Relaxed structures: Rh(001) on HfO2(110) (polar orthorhombic hafnia structure)

The metal film is strained to fit the substrate, and the learned potential PET-MAD placed it. DFT then relaxed the substrate's upper half and the film's two nearest planes, with the rest of the film rigid.

The substrate's slab alone (36 Hf and 72 O atoms), relaxed in r2SCAN+rVV10:
108
Lattice="-7.2482 0 0 0 -15.1346 0 0 0 28.3704" pbc="T T F"
O -2.454 -13.933 5.5
O -6.848 -11.739 5.515
O -2.454 -8.888 5.5
O -6.848 -6.695 5.515
O -2.454 -3.844 5.5
O -6.848 -1.65 5.515
O -2.361 -11.321 5.671
O -2.361 -6.276 5.671
O -2.361 -1.231 5.671
Hf -4.039 -15.128 5.947
Hf -4.039 -10.083 5.947
Hf -4.039 -5.038 5.947
O -5.944 -14.308 6.04
Hf -0.706 -10.163 5.973
O -5.944 -9.263 6.04
Hf -0.706 -5.118 5.973
O -5.944 -4.218 6.04
Hf -0.706 -0.073 5.973
O -4.441 -11.901 6.796
O -4.441 -6.856 6.796
O -4.441 -1.812 6.796
Hf -6.286 -12.593 7.247
Hf -2.484 -12.626 7.228
Hf -2.484 -7.581 7.228
Hf -6.286 -7.548 7.247
Hf -6.286 -2.503 7.247
Hf -2.484 -2.536 7.228
O -0.796 -13.868 7.596
O -0.796 -8.823 7.596
O -0.796 -3.778 7.596
O -3.631 -14.417 7.706
O -0.757 -11.325 7.702
O -3.631 -9.372 7.706
O -0.757 -6.28 7.702
O -3.631 -4.327 7.706
O -0.757 -1.235 7.702
O -5.897 -13.879 9.059
O -3.083 -11.918 9.101
O -5.897 -8.835 9.059
O -3.083 -6.873 9.101
O -5.897 -3.79 9.059
O -3.083 -1.828 9.101
O -5.811 -11.348 9.154
O -5.811 -6.303 9.154
O -5.811 -1.258 9.154
Hf -0.362 -15.119 9.394
Hf -0.362 -10.074 9.394
Hf -0.362 -5.029 9.394
Hf -4.152 -10.111 9.566
Hf -4.152 -5.067 9.566
Hf -4.152 -0.022 9.566
O -2.184 -14.442 9.977
O -2.184 -9.397 9.977
O -2.184 -4.352 9.977
O -0.677 -11.919 10.413
O -0.677 -6.874 10.413
O -0.677 -1.83 10.413
Hf -5.964 -12.634 10.815
Hf -5.964 -7.589 10.815
Hf -5.964 -2.544 10.815
Hf -2.507 -12.595 10.987
Hf -2.507 -7.55 10.987
Hf -2.507 -2.505 10.987
O -4.307 -13.87 11.227
O -4.307 -8.825 11.227
O -4.307 -3.78 11.227
O -7.035 -14.44 11.28
O -4.221 -11.357 11.321
O -7.035 -9.395 11.28
O -4.221 -6.312 11.321
O -7.035 -4.35 11.28
O -4.221 -1.267 11.321
O -2.113 -13.845 12.678
O -6.484 -11.892 12.676
O -2.113 -8.8 12.678
O -6.484 -6.847 12.676
O -2.113 -3.755 12.678
O -6.484 -1.803 12.676
O -2.074 -11.343 12.784
O -2.074 -6.298 12.784
O -2.074 -1.254 12.784
Hf -3.831 -15.113 13.134
Hf -3.831 -10.068 13.134
Hf -3.831 -5.023 13.134
Hf -0.384 -10.102 13.153
Hf -0.384 -5.057 13.153
Hf -0.384 -0.012 13.153
O -5.676 -14.422 13.584
O -5.676 -9.377 13.584
O -5.676 -4.332 13.584
O -4.173 -11.783 14.342
O -4.173 -6.738 14.342
O -4.173 -1.693 14.342
Hf -2.164 -12.684 14.407
Hf -6.078 -12.604 14.434
Hf -6.078 -7.559 14.434
Hf -2.164 -7.639 14.407
Hf -2.164 -2.594 14.407
Hf -6.078 -2.514 14.434
O -0.508 -13.842 14.709
O -0.508 -8.797 14.709
O -0.508 -3.752 14.709
O -3.27 -14.26 14.865
O -0.415 -11.409 14.882
O -3.27 -9.215 14.865
O -0.415 -6.364 14.882
O -3.27 -4.17 14.865
O -0.415 -1.319 14.882

The strained film alone (64 Rh atoms), relaxed in r2SCAN+rVV10:
64
Lattice="-7.2482 0 0 0 -15.1346 0 0 0 28.3704" pbc="T T F"
Rh -5.414 -14.843 17.104
Rh -1.79 -14.843 17.104
Rh -7.226 -12.952 17.104
Rh -3.602 -12.952 17.104
Rh -5.414 -11.06 17.104
Rh -1.79 -11.06 17.104
Rh -7.226 -9.168 17.104
Rh -3.602 -9.168 17.104
Rh -5.414 -7.276 17.104
Rh -1.79 -7.276 17.104
Rh -7.226 -5.384 17.104
Rh -3.602 -5.384 17.104
Rh -5.414 -3.492 17.104
Rh -1.79 -3.492 17.104
Rh -7.226 -1.601 17.104
Rh -3.602 -1.601 17.104
Rh -7.228 -14.845 18.987
Rh -3.604 -14.845 18.987
Rh -5.416 -12.953 18.987
Rh -1.792 -12.953 18.987
Rh -7.228 -11.062 18.987
Rh -3.604 -11.062 18.987
Rh -5.416 -9.17 18.987
Rh -1.792 -9.17 18.987
Rh -7.228 -7.278 18.987
Rh -3.604 -7.278 18.987
Rh -5.416 -5.386 18.987
Rh -1.792 -5.386 18.987
Rh -7.228 -3.494 18.987
Rh -3.604 -3.494 18.987
Rh -5.416 -1.602 18.987
Rh -1.792 -1.602 18.987
Rh -5.416 -14.845 20.928
Rh -1.792 -14.845 20.928
Rh -7.228 -12.953 20.928
Rh -3.604 -12.953 20.928
Rh -5.416 -11.061 20.928
Rh -1.792 -11.061 20.928
Rh -7.228 -9.169 20.928
Rh -3.604 -9.169 20.928
Rh -5.416 -7.277 20.928
Rh -1.792 -7.277 20.928
Rh -7.228 -5.385 20.928
Rh -3.604 -5.385 20.928
Rh -5.416 -3.494 20.928
Rh -1.792 -3.494 20.928
Rh -7.228 -1.602 20.928
Rh -3.604 -1.602 20.928
Rh -7.228 -14.845 22.822
Rh -3.604 -14.845 22.822
Rh -5.416 -12.953 22.822
Rh -1.792 -12.953 22.822
Rh -7.228 -11.061 22.822
Rh -3.604 -11.061 22.822
Rh -5.416 -9.169 22.822
Rh -1.792 -9.169 22.822
Rh -7.228 -7.277 22.822
Rh -3.604 -7.277 22.822
Rh -5.416 -5.385 22.822
Rh -1.792 -5.385 22.822
Rh -7.228 -3.494 22.822
Rh -3.604 -3.494 22.822
Rh -5.416 -1.602 22.822
Rh -1.792 -1.602 22.822
